Relaxed surfaces of Sb2AsS2 (C2/m)

Miller indices refer to the conventional cell with roughly a = 10.8 Å, b = 4.0 Å, c = 12.5 Å, beta = 115.2°. A slab's termination, or an adsorbate's site, needn't be the most stable one. Unless it was free, the lattice is the bulk crystal's, which may come from another functional.

A (11-2) slab (8 As, 16 S and 16 Sb atoms), relaxed in r2SCAN+D4:
40
Lattice="5.8054 0 0 -2.2261 12.703 0 0 0 26.9258" pbc="T T F"
As 2.819 6 7.131
Sb 0.689 7.578 7.233
S 3.045 8.244 7.451
S -0.21 11.199 7.636
Sb 1.182 0.67 8.428
Sb 2.052 11.446 8.689
S 3.715 1.124 9.178
S 0.83 3.855 9.306
Sb 3.034 4.956 9.636
As -0.023 7.118 9.756
Sb -0.911 9.547 10.433
As 2.218 7.264 10.656
S 0.817 0.185 10.842
S 1.343 10.546 10.94
Sb 0.114 3.032 11.544
Sb 3.115 0.583 11.823
S 2.383 2.971 12.484
S -0.377 5.308 12.727
As -1.337 8.739 12.972
Sb 1.838 6.405 13.147
Sb 3.519 11.114 13.778
As 0.888 8.78 13.954
S -0.071 12.211 14.199
S 5.201 1.845 14.442
Sb 4.468 4.233 15.103
Sb 1.664 1.784 15.382
S 4.014 6.973 15.986
S 0.961 4.631 16.084
As 3.139 10.255 16.27
Sb 0.463 7.973 16.493
As -0.425 10.401 17.17
Sb 2.323 12.564 17.29
S 0.948 0.961 17.62
S 3.869 3.692 17.747
Sb 3.305 6.073 18.237
Sb 0.596 4.146 18.498
S -0.238 6.32 19.29
S 2.312 9.275 19.475
Sb -1.137 9.941 19.693
As 2.538 11.519 19.794

A (11-2) slab (8 As, 16 S and 16 Sb atoms), relaxed in r2SCAN+D4:
40
Lattice="5.8054 0 0 -2.2261 12.703 0 0 0 26.9258" pbc="T T F"
As 2.774 5.987 7.106
Sb 0.659 7.587 7.225
S 3.025 8.228 7.417
S -0.295 11.185 7.648
Sb 1.121 0.66 8.442
Sb 1.998 11.423 8.653
S 3.689 1.098 9.148
S 0.8 3.864 9.307
Sb 3.009 4.955 9.614
As -0.041 7.124 9.752
Sb -0.94 9.547 10.435
As 2.206 7.268 10.638
S 0.798 0.178 10.86
S 1.325 10.544 10.92
Sb 0.106 3.043 11.555
Sb 3.107 0.575 11.796
S 2.381 2.971 12.465
S -0.376 5.313 12.735
As -1.34 8.738 12.981
Sb 1.845 6.409 13.133
Sb 3.512 11.111 13.793
As 0.892 8.781 13.945
S -0.072 12.207 14.191
S 5.202 1.845 14.461
Sb 4.477 4.241 15.13
Sb 1.672 1.773 15.371
S 4.033 6.975 16.006
S 0.979 4.638 16.066
As 3.151 10.251 16.288
Sb 0.491 7.972 16.49
As -0.407 10.395 17.173
Sb 2.348 12.564 17.311
S 0.978 0.952 17.619
S 3.895 3.719 17.777
Sb 3.359 6.096 18.272
Sb 0.657 4.156 18.484
S -0.153 6.334 19.278
S 2.332 9.291 19.509
Sb -1.107 9.933 19.7
As 2.583 11.532 19.82

A (31-1) slab (8 As, 16 S and 16 Sb atoms), relaxed in r2SCAN+D4:
40
Lattice="8.0547 0 0 1.2984 11.5525 0 0 0 25.0303" pbc="T T F"
Sb 1.311 1.668 7.181
S 2.774 7.697 7.681
Sb 3.681 3.185 7.752
As 1.335 5.964 7.769
S 8.731 10.409 8.13
S 3.102 0.945 8.655
S 7.845 2.712 8.81
Sb 7.383 7.242 9.042
As 2.684 4.905 9.533
Sb 2.376 9.375 9.511
Sb 6.268 0.442 9.743
As 6.132 5.239 10.293
Sb 1.282 3.061 10.813
S 0.915 7.86 10.839
S 6.071 10.04 10.876
S 7.838 0.111 11.536
S 4.777 2.29 11.606
Sb 4.571 6.98 11.652
As 7.724 4.775 12.066
Sb 3.265 0.193 12.319
Sb 7.683 9.617 12.711
As 3.224 5.035 12.964
Sb 6.377 2.831 13.378
S 6.171 7.521 13.424
S 3.111 9.7 13.494
S 1.978 1.951 14.191
Sb 1.612 6.75 14.218
S 6.175 11.323 14.155
As 4.816 4.572 14.737
Sb 4.681 9.369 15.287
Sb 0.517 0.435 15.519
As 8.264 4.905 15.497
Sb 3.565 2.568 15.988
S 3.103 7.098 16.22
S 7.846 8.866 16.375
S 3.516 10.954 16.901
S 8.174 2.114 17.35
As 1.558 3.846 17.261
Sb 7.267 6.625 17.278
Sb 1.582 8.142 17.849

A (11-4) slab (20 As, 40 S and 40 Sb atoms), relaxed in r2SCAN+D4 with the first 36 atoms held:
100
Lattice="11.6108 0 0 0.8943 17.265 0 0 0 26.5962" pbc="T T F"
Sb 3.496 12.317 11.129
Sb 9.301 12.317 11.129
S 5.725 13.436 11.082
S 11.531 13.436 11.082
As 4.444 9.806 11.314
As 10.25 9.806 11.314
As 0.913 10.237 12.066
As 6.718 10.237 12.066
S 5.437 6.607 12.299
S 11.243 6.607 12.299
Sb 1.861 7.726 12.252
Sb 7.666 7.726 12.252
Sb 5.891 3.933 12.398
Sb 11.697 3.933 12.398
S 0.761 1.215 12.667
S 6.566 1.215 12.667
S 2.36 4.341 13.177
S 8.165 4.341 13.177
Sb 3.034 1.624 13.445
Sb 8.84 1.624 13.445
S 4.383 16.214 13.545
S 10.188 16.214 13.545
Sb 2.154 15.095 13.592
Sb 7.959 15.095 13.592
As 3.102 12.584 13.777
As 8.907 12.584 13.777
As 5.376 13.016 14.53
As 11.181 13.016 14.53
Sb 6.324 10.504 14.715
Sb 12.129 10.504 14.715
S 4.095 9.385 14.762
S 9.9 9.385 14.762
Sb 4.549 6.711 14.862
Sb 10.354 6.711 14.862
S 5.224 3.993 15.13
S 11.029 3.993 15.13
As 3.414 6.01 6.896
S 2.206 2.272 7.194
S 7.935 2.106 7.369
Sb 4.214 3.557 7.525
S 10.07 12.949 7.69
S 4.292 12.964 7.68
Sb 9.48 15.349 7.726
Sb 3.685 15.362 7.731
As 5.446 6.951 8.124
S 5.879 16.234 8.224
S 11.69 16.207 8.221
Sb 10.033 2.987 8.276
As 11.512 6.927 8.479
S 6.83 10.58 8.504
Sb 4.554 9.536 8.601
S 1.05 10.584 8.567
Sb 0.736 12.913 8.641
Sb 10.178 9.243 8.743
Sb 6.515 13.002 8.715
Sb 1.515 1.615 9.558
Sb 3.646 5.6 9.562
As 8.018 7.52 9.598
As 1.93 7.652 9.569
Sb 7.092 1.654 9.67
Sb 9.678 5.476 9.925
S 1.011 3.977 9.959
S 6.752 4.06 10.026
S 3.025 15.64 10.123
S 8.841 15.658 10.125
S 3.779 1.634 10.52
S 9.5 1.747 10.466
Sb 11.186 16.142 10.733
Sb 5.302 16.38 10.768
S 6.848 7.184 15.663
S 1.012 7.252 15.681
Sb 1.741 4.178 15.805
Sb 5.676 0.501 15.896
S 2.265 1.761 15.868
Sb 7.609 4.281 15.923
S 7.945 1.71 16.006
As 1.843 15.105 16.241
As 7.748 15.4 16.258
Sb 11.885 17.258 16.319
As 4.108 15.827 16.715
Sb 3.311 9.748 17.201
Sb 9.085 9.733 17.174
Sb 5.052 13.316 17.176
Sb 10.852 13.266 17.19
S 2.86 12.171 17.296
S 8.643 12.153 17.296
As 9.838 15.754 17.485
S 9.706 6.634 17.555
S 3.927 6.731 17.56
Sb 4.473 3.533 17.705
Sb 6.165 7.395 18.098
Sb 11.891 7.405 18.096
S 5.543 9.891 18.113
S 11.3 9.849 18.169
S 6.672 4.314 18.374
As 5.092 1.035 18.491
Sb 11.097 2.364 18.475
S 1.161 3.993 18.486
As 0.599 0.052 18.85
As 3.955 16.884 18.93

A (312) slab (12 As, 24 S and 24 Sb atoms), relaxed in r2SCAN+D4:
60
Lattice="8.0547 0 0 1.9523 14.9016 0 0 0 25.9829" pbc="T T F"
S 8.743 7.375 7.003
As 7.266 1.011 7.201
Sb 2.576 10.074 7.562
S 4.041 12.101 7.668
Sb 5.152 2.363 8.039
S 0.929 3.878 8.192
Sb 8.9 13.561 8.16
As 3.422 0.361 8.305
Sb 2.287 6.091 8.3
S 4.041 8.527 8.594
Sb 7.383 7.957 9.071
S 6.058 5.76 9.207
Sb 5.539 11.514 9.504
S 9.132 10.469 9.593
As 6.773 13.889 9.706
Sb 1.858 1.274 10.342
S 6.217 2.271 10.273
Sb 7.773 4.32 10.265
S 1.167 6.893 10.411
As 2.407 13.796 10.453
S 3.182 4.003 11.23
Sb 2.591 9.854 11.449
Sb 4.609 6.631 11.546
As 3.894 12.185 11.521
S 6.192 8.648 11.743
S 3.263 0.51 12.226
Sb 8.657 14.33 12.422
As 7.409 11.943 12.463
Sb 4.839 2.924 12.664
S 6.114 5.217 12.842
S 0.327 2.333 13.141
Sb 1.602 4.626 13.319
As 9.039 10.508 13.52
Sb 7.791 8.122 13.561
S 3.178 7.04 13.757
S 2.201 13.804 14.239
Sb 1.832 0.919 14.437
As 4.499 10.267 14.462
Sb 5.802 12.598 14.534
S 3.259 3.547 14.753
As 5.986 8.656 15.53
S 5.274 0.657 15.571
Sb 4.583 6.276 15.641
Sb 6.723 3.23 15.718
S 8.279 5.279 15.71
As 1.62 8.563 16.277
S 7.316 11.983 16.39
Sb 2.855 10.938 16.479
S 0.383 1.79 16.776
Sb 9.065 14.494 16.912
S 4.352 13.925 17.389
Sb 4.154 1.459 17.683
As 3.019 7.189 17.678
S 5.512 3.673 17.791
Sb 7.548 8.891 17.823
Sb 1.289 5.187 17.944
S 4.352 10.35 18.315
Sb 5.817 12.378 18.421
As 7.23 6.539 18.782
S 5.753 0.175 18.98

A (10-2) slab (16 As, 32 S and 32 Sb atoms), relaxed in r2SCAN+D4:
80
Lattice="7.8963 0 0 0 19.8017 0 0 0 27.0432" pbc="T T F"
Sb 0 18.208 7.408
As 2.009 9.241 7.902
As 5.887 9.241 7.902
Sb 1.991 6.524 8.144
Sb 5.905 6.524 8.144
S 0 16.069 8.493
Sb 0 1.983 8.723
S 0 12.213 8.727
S 1.933 19.064 8.706
S 5.964 19.064 8.706
S 3.948 12.195 8.784
S 3.948 16.043 8.755
S 1.716 3.419 9.547
S 6.18 3.419 9.547
Sb 0 9.859 9.595
Sb 3.948 9.809 9.683
As 3.948 6.749 9.946
As 0 6.806 9.867
Sb 2.001 13.405 10.121
Sb 5.895 13.405 10.121
Sb 2.117 17.063 10.152
Sb 5.779 17.063 10.152
Sb 3.948 1.02 10.97
As 0 4.724 11.091
Sb 0 0.756 11.365
As 3.948 4.747 11.352
S 3.948 18.41 11.613
S 1.921 11.593 11.778
S 5.975 11.593 11.778
S 3.948 14.499 11.838
S 0 14.638 11.908
S 0 18.278 11.959
S 1.935 7.861 12.197
S 5.962 7.861 12.197
As 2.01 1.886 12.678
As 5.886 1.886 12.678
Sb 1.97 5.5 12.966
Sb 5.926 5.5 12.966
Sb 0 12.692 13.344
Sb 0 9.057 13.545
Sb 3.948 12.733 13.498
Sb 3.948 9.097 13.699
Sb 1.978 16.289 14.077
Sb 5.919 16.289 14.077
As 1.938 0.102 14.365
As 5.959 0.102 14.365
S 2.013 13.929 14.847
S 5.883 13.929 14.847
S 3.948 3.511 15.084
S 3.948 7.152 15.135
S 0 7.291 15.205
S 2.027 10.197 15.265
S 5.869 10.197 15.265
S 0 3.38 15.43
Sb 3.948 1.232 15.678
As 0 17.043 15.691
As 3.948 17.066 15.952
Sb 0 0.968 16.073
Sb 1.831 4.727 16.891
Sb 6.065 4.727 16.891
Sb 1.947 8.384 16.922
Sb 5.95 8.384 16.922
As 0 15.041 17.097
As 3.948 14.983 17.176
Sb 3.948 11.931 17.448
Sb 0 11.981 17.36
S 2.232 18.371 17.497
S 5.664 18.371 17.497
Sb 3.948 0.005 18.321
S 2.015 2.725 18.338
S 5.881 2.725 18.338
S 0 5.747 18.288
S 0 9.595 18.26
S 3.948 9.577 18.316
S 3.948 5.721 18.55
Sb 1.957 15.265 18.899
Sb 5.939 15.265 18.899
As 1.939 12.548 19.142
As 5.958 12.548 19.142
Sb 3.948 3.582 19.635

A (10-2) slab (24 As, 48 S and 48 Sb atoms), relaxed in r2SCAN+D4:
120
Lattice="7.8963 0 0 0 19.8017 0 0 0 33.3592" pbc="T T F"
Sb 0 18.136 7.337
As 1.992 9.304 7.975
As 5.905 9.304 7.975
Sb 1.966 6.598 8.192
Sb 5.931 6.598 8.192
S 0 16 8.429
Sb 0 2.004 8.558
S 1.94 19 8.618
S 5.957 19 8.618
S 3.948 15.959 8.724
S 3.948 12.237 8.908
S 0 12.258 8.856
S 1.797 3.371 9.305
S 6.1 3.371 9.305
Sb 0 9.917 9.676
Sb 3.948 9.871 9.73
As 0 6.792 9.958
As 3.948 6.765 9.958
Sb 2.111 17.016 10.088
Sb 5.785 17.016 10.088
Sb 1.995 13.449 10.282
Sb 5.901 13.449 10.282
Sb 3.948 0.932 10.799
As 0 4.634 11.024
Sb 0 0.75 11.208
As 3.948 4.696 11.223
S 3.948 18.351 11.536
S 0 18.288 11.823
S 1.938 11.621 11.918
S 5.958 11.621 11.918
S 0 14.62 11.985
S 3.948 14.57 11.976
S 1.975 7.859 12.26
S 5.921 7.859 12.26
As 2.048 1.826 12.529
As 5.848 1.826 12.529
Sb 1.949 5.432 12.841
Sb 5.948 5.432 12.841
Sb 0 12.737 13.494
Sb 0 9.073 13.611
Sb 3.948 9.126 13.662
Sb 3.948 12.848 13.687
As 2.003 0.032 14.189
As 5.893 0.032 14.189
Sb 1.986 16.384 14.195
Sb 5.911 16.384 14.195
S 1.996 14.02 15
S 5.9 14.02 15
S 0 3.221 15.086
S 3.948 3.241 15.078
S 0 7.269 15.241
S 3.948 7.265 15.234
S 1.985 10.226 15.277
S 5.911 10.226 15.277
Sb 0 0.822 15.813
Sb 3.948 0.847 15.845
As 0 17.206 15.822
As 3.948 17.223 15.844
Sb 1.974 4.482 16.458
Sb 5.922 4.482 16.458
Sb 1.974 8.401 16.901
Sb 5.922 8.401 16.901
Sb 3.948 12.036 17.514
Sb 0 12.061 17.547
As 0 15.479 17.537
As 3.948 15.462 17.515
S 1.985 2.657 18.082
S 5.911 2.657 18.082
S 0 5.614 18.118
S 3.948 5.618 18.125
S 3.948 9.642 18.281
S 0 9.662 18.273
S 1.996 18.664 18.359
S 5.9 18.664 18.359
As 2.003 12.851 19.17
As 5.893 12.851 19.17
Sb 1.986 16.301 19.164
Sb 5.911 16.301 19.164
Sb 3.948 0.035 19.672
Sb 0 3.809 19.748
Sb 3.948 3.757 19.697
Sb 0 0.146 19.866
Sb 1.949 7.45 20.518
Sb 5.948 7.45 20.518
As 2.048 11.057 20.83
As 5.848 11.057 20.83
S 1.975 5.024 21.099
S 5.921 5.024 21.099
S 1.938 1.262 21.441
S 5.958 1.262 21.441
S 0 18.065 21.374
S 3.948 18.115 21.383
S 0 14.397 21.537
S 3.948 14.334 21.823
As 3.948 8.187 22.136
Sb 0 12.132 22.151
As 0 8.249 22.335
Sb 3.948 11.951 22.56
Sb 1.995 19.235 23.078
Sb 5.901 19.235 23.078
Sb 2.111 15.668 23.272
Sb 5.785 15.668 23.272
As 0 6.091 23.402
As 3.948 6.118 23.401
Sb 3.948 3.012 23.629
Sb 0 2.966 23.683
S 1.797 9.512 24.054
S 6.1 9.512 24.054
S 0 0.625 24.504
S 3.948 0.646 24.451
S 3.948 16.726 24.635
S 1.94 13.684 24.741
S 5.957 13.684 24.741
Sb 0 10.878 24.801
S 0 16.685 24.93
Sb 1.966 6.285 25.167
Sb 5.931 6.285 25.167
As 1.992 3.579 25.384
As 5.905 3.579 25.384
Sb 0 14.548 26.022

A (10-2) slab (24 As, 48 S and 48 Sb atoms), relaxed in r2SCAN+D4:
120
Lattice="7.8963 0 0 0 19.8017 0 0 0 33.3592" pbc="T T F"
Sb 0 18.18 7.363
As 1.987 9.197 7.978
As 5.91 9.197 7.978
Sb 1.956 6.458 8.252
Sb 5.941 6.458 8.252
S 0 16.03 8.439
Sb 0 2.124 8.468
S 1.941 19.029 8.648
S 5.955 19.029 8.648
S 3.948 15.972 8.741
S 0 12.217 8.82
S 3.948 12.188 8.883
S 1.893 3.386 9.101
S 6.004 3.386 9.101
Sb 0 9.866 9.65
Sb 3.948 9.809 9.691
As 3.948 6.703 9.989
As 0 6.751 10.011
Sb 2.107 17.037 10.103
Sb 5.79 17.037 10.103
Sb 1.994 13.417 10.237
Sb 5.902 13.417 10.237
Sb 3.948 0.956 10.792
Sb 0 0.786 11.149
As 0 4.636 11.193
As 3.948 4.652 11.283
S 3.948 18.372 11.543
S 0 18.323 11.814
S 1.932 11.599 11.891
S 5.964 11.599 11.891
S 0 14.598 11.944
S 3.948 14.553 11.94
S 1.97 7.85 12.264
S 5.926 7.85 12.264
As 2.039 1.831 12.52
As 5.858 1.831 12.52
Sb 1.95 5.434 12.907
Sb 5.946 5.434 12.907
Sb 0 12.701 13.433
Sb 0 9.042 13.578
Sb 3.948 9.159 13.689
Sb 3.948 12.863 13.679
As 2.003 0.032 14.168
As 5.894 0.032 14.168
Sb 1.987 16.382 14.191
Sb 5.909 16.382 14.191
S 2 14.017 14.981
S 5.896 14.017 14.981
S 0 3.217 15.096
S 3.948 3.24 15.079
S 0 7.266 15.238
S 3.948 7.277 15.239
S 1.997 10.237 15.276
S 5.9 10.237 15.276
Sb 0 0.811 15.796
Sb 3.948 0.843 15.828
As 0 17.201 15.818
As 3.948 17.223 15.843
Sb 1.978 4.474 16.463
Sb 5.918 4.474 16.463
Sb 1.978 8.409 16.896
Sb 5.918 8.409 16.896
Sb 3.948 12.04 17.531
As 0 15.483 17.541
As 3.948 15.462 17.517
Sb 0 12.072 17.563
S 1.997 2.645 18.083
S 5.9 2.645 18.083
S 0 5.616 18.121
S 3.948 5.605 18.12
S 3.948 9.643 18.28
S 0 9.666 18.263
S 2 18.668 18.378
S 5.896 18.668 18.378
As 2.003 12.851 19.191
As 5.894 12.851 19.191
Sb 1.987 16.302 19.168
Sb 5.909 16.302 19.168
Sb 3.948 0.02 19.68
Sb 3.948 3.724 19.67
Sb 0 3.841 19.781
Sb 0 0.182 19.926
Sb 1.95 7.449 20.452
Sb 5.946 7.449 20.452
As 2.039 11.052 20.84
As 5.858 11.052 20.84
S 1.97 5.033 21.095
S 5.926 5.033 21.095
S 0 18.086 21.416
S 3.948 18.132 21.419
S 1.932 1.284 21.468
S 5.964 1.284 21.468
S 0 14.361 21.545
S 3.948 14.312 21.817
As 3.948 8.231 22.076
As 0 8.247 22.166
Sb 0 12.097 22.21
Sb 3.948 11.927 22.568
Sb 1.994 19.268 23.122
Sb 5.902 19.268 23.122
As 0 6.132 23.348
Sb 2.107 15.647 23.256
Sb 5.79 15.647 23.256
As 3.948 6.18 23.371
Sb 0 3.017 23.709
Sb 3.948 3.074 23.669
S 1.893 9.497 24.259
S 6.004 9.497 24.259
S 0 0.666 24.539
S 3.948 0.695 24.476
S 3.948 16.713 24.618
S 1.941 13.656 24.712
S 5.955 13.656 24.712
Sb 0 10.759 24.891
S 0 16.654 24.92
Sb 1.956 6.425 25.107
Sb 5.941 6.425 25.107
As 1.987 3.686 25.381
As 5.91 3.686 25.381
Sb 0 14.504 25.997

A (201) slab (6 As, 12 S and 12 Sb atoms), relaxed in r2SCAN+D4 with the first 10 atoms held:
30
Lattice="3.9481 0 0 1.9741 15.9813 0 0 0 25.016" pbc="T T F"
S 3.948 0.182 11.114
S 3.948 13.09 11.053
As 3.948 4.392 11.738
Sb 1.974 7.776 12.231
Sb 1.974 11.651 12.448
Sb 3.948 14.999 12.569
Sb 1.974 2.894 12.785
As 3.948 6.277 13.278
S 3.948 10.487 13.902
S 1.974 13.56 13.963
S 3.948 12.313 7.202
S 1.974 9.281 7.283
As 1.974 0.713 7.817
Sb 1.974 11.435 8.547
Sb 3.948 8.037 8.598
Sb 1.974 15.146 8.868
Sb 3.948 4.122 9.027
As 1.974 2.394 9.584
S 1.974 6.528 10.136
S 3.948 9.636 10.349
S 3.948 1.034 14.668
S 1.974 4.141 14.88
As 1.974 8.275 15.432
Sb 3.948 6.548 15.989
Sb 3.948 11.504 16.148
Sb 3.948 2.633 16.418
Sb 3.948 15.215 16.469
As 1.974 9.956 17.199
S 1.974 1.388 17.733
S 1.974 14.337 17.814
